Relaxed point defects in IrScSb2Sr4O12 (R-3)

Each is one defect in a periodic cell, named by the atoms that it adds and removes. Nearby atoms may have rearranged, and its site needn't be the most stable one. Unless it was free, the lattice is the bulk crystal's, which may come from another functional.

O in place of one Sr atom (Ir3O37Sb6Sc3Sr11, charge -2), loosely relaxed in r2SCAN:
60
Lattice="-2.8542 -1.6479 -9.1141 -8.5626 -4.9436 0 -8.5626 4.9436 0" pbc="T T T"
Ir -11.382 -6.562 -9.072
Ir -8.604 -1.648 -9.102
O -16.107 -0.999 -8.238
O -10.334 -0.878 -8.164
O -4.403 -0.603 -8.207
O -12.789 0.421 -8.109
O -10.183 -5.291 -7.961
O -7.318 -0.485 -7.951
Sr -8.49 1.665 -7.98
Sr -11.488 -3.197 -7.949
O -13.324 -0.946 -7.802
O -14.314 -3.207 -7.738
O -8.461 -3.152 -7.717
O -10.879 1.949 -7.602
Sb -8.541 -4.912 -6.875
Sb -5.71 -0.038 -6.864
Sb -11.321 0.174 -6.792
O -17.298 -1.68 -5.857
O -12.724 -4.32 -5.794
O -11.608 -1.576 -5.838
O -5.8 -1.636 -5.78
Sr -14.324 -1.708 -5.657
Sr -8.457 -1.686 -5.747
Sr -2.849 -1.543 -5.673
O -9.714 0.449 -5.733
O -15.605 0.469 -5.678
O -9.781 -4.043 -5.566
O -6.909 0.853 -5.531
O -12.456 0.992 -5.436
Sc -11.432 -3.264 -4.577
Sc -14.232 1.632 -4.643
Sc -8.565 1.644 -4.547
O -13.141 -2.634 -3.566
O -7.344 -2.52 -3.536
O -10.231 2.358 -3.507
Sr -8.605 -4.929 -3.428
O -10.144 -2.162 -3.363
Sr -5.713 -0.052 -3.354
Sr -11.443 -0.002 -3.364
O -7.32 2.819 -3.372
O -4.42 -2.186 -3.341
O -14.095 0.016 -3.283
O -2.692 -0.003 -3.332
O -8.393 0.057 -3.198
Sb -14.312 -1.682 -2.285
Sb -8.588 -1.657 -2.258
Sb -11.433 3.282 -2.202
O -8.788 -3.434 -1.408
O -11.707 1.499 -1.377
O -6.064 1.54 -1.353
O -12.661 -1.318 -1.302
O -9.752 3.855 -1.302
O -4.142 -0.578 -1.155
Sr -14.3 1.626 -1.162
Sr -11.379 -3.419 -1.144
O -7.037 -1.228 -1.096
Sr -8.617 1.645 -1.148
O -15.385 -0.704 -0.937
O -9.778 -0.746 -0.944
Ir -11.575 -0.081 -0.056

O in place of one Sr atom (Ir3O37Sb6Sc3Sr11, charge -4), loosely relaxed in r2SCAN:
60
Lattice="-2.8542 -1.6479 -9.1141 -8.5626 -4.9436 0 -8.5626 4.9436 0" pbc="T T T"
Ir -11.405 -6.565 -9.083
O -12.725 -0.581 -8.32
Sr -14.132 1.606 -8.206
O -9.943 -5.322 -8.147
O -4.556 -1.024 -8.088
O -7.227 -0.4 -8.081
O -10.996 1.517 -8.104
Sr -11.37 -3.262 -7.993
Sr -8.556 1.699 -7.958
O -13.851 -3.252 -7.925
O -8.069 -3.269 -7.907
O -15.791 -1.068 -7.917
O -10.04 -1.08 -7.858
Sb -11.423 0.008 -6.886
Sb -5.689 0.017 -6.872
Sb -8.542 -4.916 -6.827
O -13.035 0.722 -6.07
O -9.862 -3.834 -5.858
Sr -8.522 -1.685 -5.754
O -17.405 -1.632 -5.827
Sr -14.273 -1.56 -5.798
O -11.722 -1.64 -5.832
O -7.038 1.052 -5.838
O -12.877 -4.252 -5.67
O -6.04 -1.545 -5.742
O -9.953 0.485 -5.652
O -15.721 0.529 -5.561
Sc -11.391 -3.34 -4.623
Sc -8.665 1.72 -4.619
Sc -5.416 -3.109 -4.502
O -11.953 2.139 -4.245
O -15.594 -2.162 -3.571
O -10.003 -2.238 -3.507
Sr -5.764 0.306 -3.542
O -7.361 -2.812 -3.364
Sr -11.318 -0.051 -3.418
O -8.205 -0.066 -3.44
O -12.85 -2.545 -3.34
Sr -17.167 -0.073 -3.312
O -2.609 0.015 -3.342
O -13.831 0.061 -3.276
O -9.786 2.384 -3.116
O -5.042 -1.793 -2.888
Sb -3.045 -1.754 -2.591
Sb -8.525 -1.671 -2.317
Sb -14.209 -1.587 -2.293
O -9.868 -0.53 -1.381
O -11.833 1.635 -1.305
O -6.043 1.643 -1.31
O -15.543 -0.562 -1.237
Sr -8.533 1.691 -1.152
Sr -11.405 -3.369 -1.141
Sr -5.754 -3.257 -1.099
O -8.961 -3.201 -1.101
O -9.818 3.849 -1.1
O -7.16 -1.131 -0.962
O -3.871 -0.571 -0.995
O -12.821 -1.242 -0.933
Ir -11.392 -0.012 -0.078
Ir -5.631 -0.007 -0.052

O in place of one Sc atom (Ir3O37Sb6Sc2Sr12, charge -3), loosely relaxed in r2SCAN:
60
Lattice="-2.8542 -1.6479 -9.1141 -8.5626 -4.9436 0 -8.5626 4.9436 0" pbc="T T T"
O -10.077 -5.297 -8.188
O -10.282 -1.168 -8.057
O -15.984 -1.057 -8.146
O -13.956 -3.293 -7.968
O -4.432 -1.008 -8.008
O -13.019 -0.465 -7.989
O -7.279 -0.411 -8.009
O -10.982 1.586 -8.027
Sr -8.558 1.698 -8.029
Sr -11.447 -3.314 -7.947
O -8.193 -3.277 -7.917
Sr -5.676 -3.235 -7.746
Sb -8.623 -4.955 -6.906
Sb -11.365 -0.017 -6.87
Sb -5.71 0.054 -6.856
Sr -14.268 -1.552 -5.985
O -17.558 -1.689 -5.937
Sr -8.467 -1.752 -5.807
O -11.726 -1.662 -5.806
O -5.977 -1.523 -5.82
O -15.695 0.43 -5.8
O -9.771 0.435 -5.798
O -12.535 1.033 -5.792
O -12.724 -4.353 -5.741
O -9.862 -3.912 -5.74
O -6.928 1.13 -5.713
Sr -3.033 -1.667 -5.643
Sc -8.61 1.697 -4.573
Sc -11.443 -3.267 -4.47
O -13.845 -0.658 -3.761
O -7.568 -2.385 -3.583
Sr -5.925 -0.292 -3.556
Sr -16.765 0.2 -3.499
Sr -11.656 0.317 -3.499
O -10.175 2.407 -3.488
O -4.223 -1.906 -3.379
O -14.184 0.731 -3.378
O -10.358 -1.957 -3.271
O -7.355 2.719 -3.274
O -13.124 -3.102 -3.2
O -2.266 0.147 -3.187
O -8.462 0.151 -3.24
Sb -8.683 -1.563 -2.287
Sb -14.289 -1.84 -2.244
Sb -2.759 -1.512 -2.23
O -8.893 -3.288 -1.281
O -12.683 -1.147 -1.28
O -11.691 1.635 -1.329
Sr -5.638 -3.206 -1.163
O -6.973 -1.129 -1.236
O -15.358 -0.519 -1.166
Sr -11.386 -3.28 -1.101
Sr -8.62 1.62 -1.099
O -9.656 -0.618 -0.877
O -3.909 -0.575 -0.888
O -6.17 1.763 -0.925
O -9.868 3.668 -0.933
Ir -17.077 0 -0.059
Ir -11.419 0.026 -0.069
Ir -5.706 0.003 -0.009

O in place of one Ir atom (Ir2O37Sb6Sc3Sr12, charge -3), loosely relaxed in r2SCAN:
60
Lattice="-2.8542 -1.6479 -9.1141 -8.5626 -4.9436 0 -8.5626 4.9436 0" pbc="T T T"
Ir -8.566 -1.686 -9.108
Sr -14.142 1.699 -8.076
Sr -11.396 -3.325 -7.951
O -15.912 -1.141 -7.969
O -10.25 -1.093 -8.011
O -7.35 -0.386 -7.975
O -10.021 -5.359 -7.876
O -13.866 -3.251 -7.87
O -4.581 -1.008 -7.939
O -13.07 -0.503 -7.895
Sr -8.688 1.715 -7.915
O -11.211 1.547 -7.849
O -8.113 -3.211 -7.748
Sb -17.076 0.024 -6.794
Sb -11.438 -0.036 -6.804
Sb -5.739 0.025 -6.831
Sr -2.884 -1.657 -6.049
Sr -14.237 -1.664 -5.785
O -11.674 -1.687 -5.791
O -12.731 -4.432 -5.686
O -17.424 -1.63 -5.743
Sr -8.567 -1.644 -5.729
O -6.068 -1.598 -5.708
O -15.558 0.452 -5.65
O -9.868 0.479 -5.69
O -6.94 1.088 -5.715
O -9.719 -3.904 -5.571
O -12.671 0.938 -5.592
Sc -11.383 -3.318 -4.518
Sc -5.745 -3.296 -4.516
Sc -8.583 1.685 -4.537
O -13.083 -2.622 -3.577
O -4.413 -2.144 -3.481
O -10.235 2.241 -3.473
O -7.417 -2.661 -3.411
O -10.098 -2.083 -3.411
Sr -17.168 -0.052 -3.359
O -8.142 0.014 -3.442
Sr -5.639 -0.004 -3.425
O -7.248 2.791 -3.394
Sr -11.486 0.013 -3.333
O -2.634 0.003 -3.276
O -14.051 0.011 -3.245
Sb -14.207 -1.721 -2.272
Sb -8.558 -1.48 -2.308
Sb -11.494 3.209 -2.291
O -5.939 1.428 -1.416
O -12.508 -1.31 -1.271
O -9.722 -0.255 -1.251
O -11.982 1.53 -1.312
O -8.383 -4.055 -1.183
O -6.956 -1.234 -1.131
O -4.115 -0.666 -1.084
O -10.069 3.649 -1.118
Sr -11.38 -3.53 -0.995
Sr -14.518 1.423 -0.99
Sr -8.426 1.925 -0.98
O -9.106 -2.794 -0.95
O -15.324 -0.954 -0.949
Ir -11.412 -0.008 -0.04

O in place of one Ir atom (Ir2O37Sb6Sc3Sr12, charge -5), loosely relaxed in r2SCAN:
60
Lattice="-2.8542 -1.6479 -9.1141 -8.5626 -4.9436 0 -8.5626 4.9436 0" pbc="T T T"
Ir -8.571 -1.622 -8.997
Sr -8.54 1.887 -8.199
Sr -11.59 -3.385 -8.071
Sr -14.161 1.486 -8.106
O -9.852 -5.057 -8.034
O -15.797 -0.94 -8.013
O -10.852 1.173 -8.039
O -14.065 -3.316 -7.911
O -4.996 -1.135 -7.92
O -12.966 -0.674 -7.927
O -7.984 -3.106 -7.704
O -10.186 -1.435 -7.741
O -7.593 -0.316 -7.694
Sr -11.4 3.275 -6.882
Sb -8.473 -4.838 -6.77
Sb -11.364 -0.129 -6.782
Sb -5.864 0.02 -6.711
O -17.406 -1.681 -5.978
O -12.657 1.13 -5.891
O -12.659 -4.49 -5.844
Sr -14.247 -1.614 -5.818
Sr -8.62 -1.672 -5.671
O -15.486 0.514 -5.715
O -9.731 -3.909 -5.598
O -11.787 -1.644 -5.638
O -9.901 0.441 -5.572
O -6.174 -1.489 -5.467
O -6.851 1.195 -5.536
Sc -5.708 -3.295 -4.559
Sc -8.62 1.785 -4.581
Sc -11.36 -3.432 -4.538
O -13.804 -0.159 -3.652
O -13.129 -2.844 -3.581
O -10.079 -2.09 -3.542
O -8.194 -0.001 -3.478
O -10.249 2.263 -3.518
O -4.494 -2.162 -3.401
Sr -11.359 0.025 -3.444
Sr -5.734 -0.033 -3.3
O -7.32 2.843 -3.275
O -7.323 -2.777 -3.227
O -2.573 0.034 -3.141
Sb -14.116 -1.666 -2.407
Sb -8.615 -1.517 -2.335
Sb -11.507 3.192 -2.347
Sr -8.579 -4.924 -2.237
O -12.388 -1.331 -1.422
O -9.793 -0.213 -1.373
O -11.996 1.459 -1.413
O -7.014 -0.972 -1.19
O -14.983 -0.509 -1.2
O -5.917 1.67 -1.206
O -9.124 -2.822 -1.078
O -4.184 -0.704 -1.106
O -10.13 3.413 -1.083
Sr -5.818 -3.131 -1.011
Sr -8.391 1.741 -1.045
Sr -11.439 -3.534 -0.92
Ir -11.41 -0.024 -0.119
O -8.562 4.942 -0.003

O in place of one Ir atom (Ir2O37Sb6Sc3Sr12, charge -4, atomic moments summing to 0.8 μB), loosely relaxed in r2SCAN:
60
Lattice="-2.8542 -1.6479 -9.1141 -8.5626 -4.9436 0 -8.5626 4.9436 0" pbc="T T T"
Ir -8.569 -1.613 -9.015
Sr -8.568 1.864 -8.199
O -9.903 -5.115 -8.052
Sr -11.569 -3.35 -8.053
Sr -14.197 1.483 -8.099
O -15.822 -0.964 -8.013
O -10.928 1.235 -8.05
O -14.044 -3.332 -7.919
O -4.963 -1.146 -7.904
O -12.98 -0.666 -7.916
O -10.193 -1.374 -7.784
O -8.035 -3.138 -7.745
O -7.574 -0.33 -7.71
Sb -8.503 -4.857 -6.796
Sb -11.382 -0.104 -6.798
Sb -5.859 0.015 -6.716
Sr -11.411 3.28 -6.712
O -17.428 -1.679 -5.966
O -12.667 1.136 -5.884
O -12.667 -4.487 -5.831
Sr -14.249 -1.614 -5.807
Sr -8.63 -1.672 -5.688
O -11.766 -1.632 -5.654
O -15.52 0.524 -5.726
O -9.762 -3.916 -5.635
O -9.914 0.467 -5.599
O -6.859 1.188 -5.551
O -6.172 -1.492 -5.473
Sc -5.708 -3.295 -4.559
Sc -8.61 1.766 -4.58
Sc -11.37 -3.413 -4.537
O -13.12 -2.836 -3.565
O -13.807 -0.155 -3.646
O -10.066 -2.115 -3.517
O -8.214 -0.015 -3.463
O -10.218 2.27 -3.481
O -4.46 -2.171 -3.391
Sr -11.349 0.025 -3.429
Sr -5.732 -0.033 -3.31
O -7.312 2.84 -3.287
O -7.312 -2.782 -3.234
O -2.552 0.032 -3.152
Sr -8.568 -4.927 -2.407
Sb -14.122 -1.662 -2.401
Sb -8.597 -1.543 -2.319
Sb -11.476 3.21 -2.321
O -12.406 -1.317 -1.406
O -11.945 1.491 -1.372
O -9.786 -0.274 -1.332
O -6.999 -0.98 -1.201
O -15.017 -0.499 -1.215
O -5.937 1.686 -1.198
O -9.05 -2.882 -1.067
O -4.158 -0.682 -1.106
Sr -8.412 1.704 -1.064
O -10.077 3.47 -1.065
Sr -5.784 -3.129 -1.018
Sr -11.41 -3.511 -0.921
Ir -11.411 -0.033 -0.101
O 0 0 -0.002

O in place of one Sb atom (Ir3O37Sb5Sc3Sr12, charge -3, atomic moments summing to 1.8 μB), loosely relaxed in r2SCAN:
60
Lattice="-2.8542 -1.6479 -9.1141 -8.5626 -4.9436 0 -8.5626 4.9436 0" pbc="T T T"
Ir -11.318 -6.522 -9.108
Ir -14.267 -1.818 -9.107
O -16.02 -1.027 -8.196
O -11.08 1.533 -8.204
O -4.564 -1.032 -8.146
Sr -11.423 -3.325 -7.983
O -8.255 -3.248 -8.02
Sr -5.713 -3.222 -7.981
O -13.054 -0.468 -8.018
O -7.331 -0.404 -7.962
Sr -8.59 1.717 -8.028
O -10.266 -1.168 -7.9
O -10.213 -5.471 -7.75
O -13.877 -3.232 -7.679
Sb -8.543 -4.911 -6.895
Sb -11.459 0.037 -6.926
Sb -5.683 -0.022 -6.847
O -6.077 -1.67 -5.875
O -15.51 0.514 -5.898
O -9.871 0.605 -5.872
O -17.274 -1.568 -5.757
Sr -8.564 -1.561 -5.768
O -12.626 1.138 -5.82
O -12.696 -4.497 -5.723
O -9.698 -3.786 -5.745
Sr -14.289 -1.675 -5.678
O -11.764 -1.508 -5.728
O -6.879 0.969 -5.658
Sr -11.37 3.321 -5.17
Sc -11.403 -3.271 -4.558
Sc -5.74 -3.294 -4.578
Sc -8.516 1.66 -4.561
Sr -11.379 0.129 -3.616
O -4.57 -2.24 -3.537
O -2.525 0.162 -3.464
O -10.019 2.16 -3.517
Sr -8.685 -4.997 -3.403
O -7.443 -2.764 -3.44
O -13.111 -2.726 -3.4
O -13.895 -0.072 -3.386
O -8.226 -0.079 -3.414
Sr -5.582 -0.072 -3.366
O -7.239 2.85 -3.366
O -10.146 -2.077 -3.322
Sb -8.548 -1.628 -2.269
Sb -14.265 -1.636 -2.236
O -11.593 1.099 -1.453
Sr -11.32 -3.594 -1.3
Sr -5.347 -3.033 -1.309
Sr -9.014 1.839 -1.296
O -6.952 -1.16 -1.191
O -4.405 -0.389 -1.182
O -9.637 4.216 -1.23
O -15.318 -0.367 -1.083
O -6.321 1.732 -1.105
O -11.534 2.487 -1.057
O -8.817 -3.155 -0.999
O -12.695 -1.456 -1.012
O -9.632 -0.612 -0.957
Ir -5.809 0.102 -0.021

O in place of one Sb atom (Ir3O37Sb5Sc3Sr12, charge -5), loosely relaxed in r2SCAN:
60
Lattice="-2.8542 -1.6479 -9.1141 -8.5626 -4.9436 0 -8.5626 4.9436 0" pbc="T T T"
Ir -11.265 -6.482 -9.091
Ir -14.257 -1.889 -9.07
Ir -8.652 -1.521 -9.088
O -9.818 -5.204 -8.264
Sr -5.566 -3.105 -8.19
O -11.1 1.503 -8.176
Sr -11.38 -3.356 -8.094
O -4.469 -0.889 -8.097
O -13.062 -0.478 -8.028
O -7.272 -0.352 -7.991
Sr -8.641 1.702 -8.043
O -8.015 -3.227 -7.926
O -15.82 -1.191 -7.873
O -10.295 -1.21 -7.816
O -13.769 -3.211 -7.587
Sb -8.522 -4.895 -6.887
Sb -11.481 0.024 -6.914
Sb -5.68 0.002 -6.814
O -9.845 -3.77 -5.909
O -6.078 -1.692 -5.917
O -17.535 -1.579 -5.844
Sr -8.565 -1.6 -5.831
O -9.89 0.564 -5.832
O -12.654 1.145 -5.816
Sr -14.319 -1.639 -5.695
O -11.842 -1.486 -5.686
O -6.93 1.008 -5.694
O -4.206 0.398 -5.582
O -15.668 0.456 -5.645
Sr -2.856 -1.623 -5.089
Sc -11.411 -3.267 -4.587
Sc -5.755 -3.291 -4.576
Sc -8.553 1.68 -4.584
Sr -11.383 0.101 -3.632
O -11.012 -4.756 -3.483
O -7.44 -2.717 -3.479
O -4.61 -2.227 -3.507
O -10.037 2.135 -3.49
O -13.083 -2.74 -3.37
O -10.12 -2.044 -3.424
O -13.872 -0.1 -3.42
O -8.206 -0.048 -3.428
O -7.23 2.862 -3.442
Sr -8.667 -4.989 -3.21
Sr -5.589 -0.048 -3.249
Sb -8.552 -1.609 -2.31
Sb -14.264 -1.643 -2.249
O -11.75 0.937 -1.455
Sr -11.34 -3.638 -1.294
Sr -9.028 1.847 -1.269
O -8.855 -3.206 -1.177
Sr -5.334 -2.93 -1.21
O -6.991 -1.118 -1.171
O -15.345 -0.363 -1.174
O -4.339 -0.423 -1.169
O -6.365 1.757 -1.138
O -11.523 2.332 -1.117
O -9.752 4.144 -1.082
O -12.726 -1.502 -0.967
O -9.667 -0.611 -1.031

O in place of one Sb atom (Ir3O37Sb5Sc3Sr12, charge -7), loosely relaxed in r2SCAN:
60
Lattice="-2.8542 -1.6479 -9.1141 -8.5626 -4.9436 0 -8.5626 4.9436 0" pbc="T T T"
Ir -14.347 -1.759 -8.988
Ir -8.63 -1.45 -8.973
Ir -11.33 3.242 -9.01
Sr -14.273 1.624 -8.52
Sr -11.431 -3.362 -8.207
O -13.794 -3.567 -8.055
O -16.124 -1.061 -8.098
O -11.025 1.347 -8.119
O -10.061 -5.261 -8.028
O -4.58 -1.18 -8.037
O -13.064 -0.462 -7.962
Sr -8.613 1.707 -8.001
O -8.147 -3.222 -7.913
O -10.372 -1.295 -7.893
O -7.42 -0.361 -7.691
Sb -8.577 -4.9 -6.849
Sb -11.447 -0.043 -6.841
Sb -5.671 -0.048 -6.816
O -15.504 0.427 -5.893
O -6.797 1.265 -5.854
Sr -8.548 -1.66 -5.777
O -17.483 -1.577 -5.755
O -11.876 -1.643 -5.815
O -9.808 0.49 -5.845
O -12.693 -4.54 -5.686
O -9.761 -3.815 -5.744
Sr -14.256 -1.606 -5.695
O -6.048 -1.619 -5.735
O -12.549 1.057 -5.697
Sr -11.373 3.258 -5.077
Sc -11.393 -3.248 -4.577
Sc -14.325 1.598 -4.635
Sc -8.462 1.584 -4.602
O -7.839 -0.124 -3.744
O -7.486 -2.96 -3.643
O -10.216 -1.912 -3.613
O -4.522 -2.451 -3.506
O -13.103 -2.74 -3.379
O -13.958 -0.134 -3.409
O -2.53 0.197 -3.403
O -9.934 2.046 -3.431
O -7.239 2.813 -3.418
Sr -11.505 0.263 -3.171
Sr -17.312 -0.181 -3.121
Sr -5.312 -0.171 -3.146
Sb -8.463 -1.605 -2.472
Sb -14.299 -1.679 -2.249
O -4.005 -1.25 -1.453
Sr -11.089 -3.186 -1.242
Sr -5.606 -3.179 -1.169
Sr -8.879 1.636 -1.164
O -8.701 -3.39 -1.092
O -12.731 -1.315 -1.078
O -6.844 -0.969 -1.135
O -15.393 -0.456 -1.127
O -11.728 1.429 -1.069
O -6.317 1.789 -1.067
O -9.691 3.861 -1.075
O -9.95 -0.643 -1.037
O -4.133 0.092 -0.896

O in place of one Sb atom (Ir3O37Sb5Sc3Sr12, charge -2, atomic moments summing to 0.9 μB), loosely relaxed in r2SCAN:
60
Lattice="-2.8542 -1.6479 -9.1141 -8.5626 -4.9436 0 -8.5626 4.9436 0" pbc="T T T"
O -15.969 -1.042 -8.207
O -4.563 -1.005 -8.154
O -11.074 1.551 -8.186
O -13.051 -0.458 -8.055
Sr -11.416 -3.323 -7.975
O -8.233 -3.236 -7.997
Sr -5.7 -3.204 -7.958
O -7.327 -0.418 -7.965
Sr -8.594 1.7 -8.013
O -10.277 -1.152 -7.934
O -10.153 -5.434 -7.842
O -13.928 -3.183 -7.727
Sb -8.534 -4.91 -6.888
Sb -11.457 0.037 -6.926
Sb -5.687 -0.011 -6.858
O -6.054 -1.649 -5.854
O -15.509 0.51 -5.888
O -9.871 0.59 -5.865
O -12.694 -4.461 -5.763
O -9.706 -3.796 -5.755
O -17.299 -1.578 -5.781
Sr -8.557 -1.573 -5.754
O -12.635 1.127 -5.824
O -11.766 -1.514 -5.749
O -6.881 0.994 -5.69
Sr -14.283 -1.669 -5.65
Sr -2.818 -1.627 -5.141
Sc -11.396 -3.269 -4.565
Sc -5.738 -3.295 -4.567
Sc -8.52 1.653 -4.562
Sr -11.388 0.118 -3.624
O -4.563 -2.265 -3.509
O -2.533 0.158 -3.47
O -10.016 2.13 -3.488
Sr -8.692 -5.003 -3.389
O -7.435 -2.768 -3.424
O -13.097 -2.725 -3.39
O -13.89 -0.074 -3.372
O -8.206 -0.081 -3.406
Sr -5.573 -0.083 -3.375
O -7.234 2.84 -3.367
O -10.139 -2.069 -3.338
Sb -8.554 -1.63 -2.273
Sb -14.258 -1.64 -2.237
O -11.61 1.111 -1.4
Sr -11.334 -3.612 -1.313
Sr -5.433 -3.045 -1.304
Sr -8.923 1.836 -1.294
O -6.986 -1.158 -1.152
O -4.42 -0.41 -1.182
O -9.654 4.186 -1.202
O -15.334 -0.383 -1.094
O -6.295 1.735 -1.098
O -11.566 2.485 -1.053
O -8.837 -3.162 -1.02
O -12.678 -1.438 -1.005
O -9.662 -0.613 -0.95
Ir -8.471 -4.874 0
Ir -11.413 -0.147 -0.006
Ir -5.804 0.094 -0.013

O in place of one Sb atom (Ir3O37Sb5Sc3Sr12, charge -4, atomic moments summing to 0.9 μB), loosely relaxed in r2SCAN:
60
Lattice="-2.8542 -1.6479 -9.1141 -8.5626 -4.9436 0 -8.5626 4.9436 0" pbc="T T T"
Ir -11.282 -6.492 -9.087
Ir -14.262 -1.848 -9.088
Ir -8.637 -1.549 -9.109
O -9.858 -5.212 -8.226
O -11.079 1.511 -8.165
Sr -11.395 -3.343 -8.067
Sr -5.574 -3.138 -8.092
O -4.487 -0.92 -8.103
O -13.044 -0.471 -8.039
O -7.28 -0.381 -8.002
Sr -8.619 1.703 -8.028
O -8.058 -3.192 -7.928
O -15.844 -1.158 -7.928
O -10.265 -1.185 -7.876
O -13.806 -3.217 -7.647
Sb -8.528 -4.892 -6.883
Sb -11.46 0.025 -6.916
Sb -5.681 0.002 -6.83
O -9.818 -3.77 -5.878
O -6.066 -1.671 -5.888
O -17.501 -1.574 -5.829
Sr -8.554 -1.599 -5.788
O -9.879 0.556 -5.833
O -12.647 1.131 -5.816
Sr -14.31 -1.642 -5.708
O -11.814 -1.503 -5.718
O -15.627 0.481 -5.707
O -6.924 1.01 -5.706
O -12.749 -4.519 -5.632
Sr -2.852 -1.626 -5.089
Sc -11.407 -3.269 -4.582
Sc -5.744 -3.296 -4.568
Sc -8.549 1.675 -4.577
Sr -11.384 0.1 -3.607
O -11.041 -4.762 -3.471
O -7.43 -2.734 -3.456
O -4.604 -2.238 -3.494
O -10.033 2.128 -3.48
O -13.089 -2.745 -3.374
O -10.118 -2.052 -3.413
O -13.876 -0.093 -3.394
O -8.196 -0.06 -3.429
O -7.23 2.854 -3.427
Sr -5.606 -0.062 -3.319
Sr -8.681 -4.996 -3.235
Sb -8.552 -1.614 -2.302
Sb -14.264 -1.654 -2.249
O -11.72 1.03 -1.432
Sr -11.323 -3.625 -1.295
Sr -9.009 1.849 -1.266
O -8.858 -3.203 -1.157
Sr -5.419 -3.027 -1.235
O -6.984 -1.139 -1.16
O -4.38 -0.408 -1.178
O -15.352 -0.396 -1.149
O -6.343 1.717 -1.136
O -11.591 2.419 -1.08
O -9.745 4.143 -1.092
O -12.717 -1.478 -0.983
O -9.67 -0.602 -1.034

Sr in place of one O atom (Ir3O35Sb6Sc3Sr13, charge +4), loosely relaxed in r2SCAN:
60
Lattice="-2.8542 -1.6479 -9.1141 -8.5626 -4.9436 0 -8.5626 4.9436 0" pbc="T T T"
Ir -14.292 -1.641 -9.107
Ir -2.978 -1.643 -9.056
Sr -11.461 -3.036 -8.263
O -4.694 -1.153 -8.135
O -10.09 -0.732 -8.077
O -12.788 -0.604 -8.145
Sr -14.247 1.548 -8.083
O -13.917 -3.4 -8.013
O -7.333 -0.487 -7.974
Sr -8.648 1.543 -8.036
O -10.588 -5.312 -7.861
O -8.302 -3.275 -7.899
O -11.251 1.772 -7.705
O -15.556 -0.749 -7.586
Sb -8.869 -5.021 -7.164
Sb -5.727 -0.098 -6.88
Sb -11.45 0.005 -6.842
Sr -13.804 -2.132 -5.971
O -11.414 -1.788 -5.952
O -17.395 -1.706 -5.984
O -6.026 -1.765 -5.853
Sr -8.632 -1.562 -5.817
O -12.749 -4.448 -5.728
O -13 0.661 -5.714
O -6.939 0.939 -5.706
Sr -11.372 3.255 -5.674
O -10.078 0.609 -5.587
O -9.309 -4.093 -5.499
Sr -15.621 -0.198 -5.026
Sc -11.304 -3.344 -4.55
Sc -8.581 1.637 -4.58
Sc -5.492 -3.027 -4.433
O -7.313 -2.8 -3.457
O -12.975 -2.488 -3.497
O -10.026 -2.218 -3.487
O -15.786 -1.997 -3.488
O -4.309 -2.016 -3.412
O -8.253 -0.015 -3.389
Sr -5.664 0.166 -3.352
O -10.149 2.367 -3.404
Sr -11.395 -0.047 -3.328
O -2.614 0.043 -3.234
O -14.018 0.127 -3.246
Sr -8.811 -4.892 -2.829
Sb -8.558 -1.65 -2.351
Sb -14.258 -1.57 -2.255
Sb -11.388 3.301 -2.203
Sr -5.727 -3.239 -1.252
O -9.892 -0.563 -1.264
O -5.995 1.651 -1.324
O -7.033 -1.144 -1.19
O -11.824 1.629 -1.227
Sr -8.522 1.574 -1.152
Sr -11.513 -3.258 -1.056
O -8.958 -3.188 -1.116
O -4.037 -0.628 -1.051
O -12.795 -1.141 -1.022
O -15.474 -0.55 -0.975
O -9.84 3.65 -1.032
Ir -5.705 0.017 -0.034

Sr in place of one Sc atom (Ir3O36Sb6Sc2Sr13, charge -1), relaxed in r2SCAN:
60
Lattice="-2.8542 -1.6479 -9.1141 -8.5626 -4.9436 0 -8.5626 4.9436 0" pbc="T T T"
O -16.06 -1.069 -8.182
O -10.975 1.487 -8.18
O -7.229 -0.399 -8.091
O -10.152 -5.369 -8.036
O -13.871 -3.302 -7.96
Sr -11.43 -3.289 -7.977
O -10.241 -1.166 -8.047
Sr -14.258 1.646 -7.988
Sr -8.546 1.655 -8.015
O -8.209 -3.288 -7.865
O -13.016 -0.506 -7.911
O -4.438 -1.14 -7.836
Sb -17.164 -0.049 -6.888
Sb -11.347 -0.001 -6.906
Sb -5.732 0.06 -6.865
O -17.533 -1.679 -5.836
O -6.185 -1.424 -5.762
O -15.641 0.287 -5.793
O -9.762 0.488 -5.837
O -12.424 1.14 -5.823
O -6.953 1.185 -5.799
O -12.778 -4.332 -5.702
O -9.825 -3.966 -5.701
Sr -14.156 -1.684 -5.725
Sr -8.637 -1.71 -5.74
O -11.618 -1.587 -5.723
Sr -2.879 -1.542 -5.714
Sr -5.71 -3.296 -4.558
Sc -8.568 1.644 -4.614
Sc -11.412 -3.293 -4.501
O -13.796 -0.222 -3.351
Sr -17.101 -0.108 -3.404
O -8.36 -0.063 -3.393
Sr -5.823 0.034 -3.388
Sr -11.343 0.062 -3.375
O -10.152 2.318 -3.412
O -7.201 2.684 -3.416
O -13.027 -2.832 -3.317
O -7.556 -2.79 -3.29
O -10.218 -2.136 -3.279
O -4.337 -1.937 -3.325
O -2.446 0.031 -3.278
Sb -14.249 -1.708 -2.25
Sb -8.634 -1.648 -2.209
Sb -2.816 -1.6 -2.228
O -15.546 -0.51 -1.279
O -6.964 -1.142 -1.205
O -11.774 1.64 -1.249
O -6.11 1.653 -1.157
Sr -11.434 -3.303 -1.099
Sr -5.725 -3.296 -1.129
O -9.741 -0.481 -1.071
Sr -8.552 1.641 -1.137
O -9.833 3.72 -1.074
O -12.753 -1.25 -1.023
O -9.006 -3.133 -0.933
O -3.924 -0.579 -0.936
Ir -11.444 0.004 -0.002
Ir -5.684 -0.005 0.001
Ir -0.002 0 0
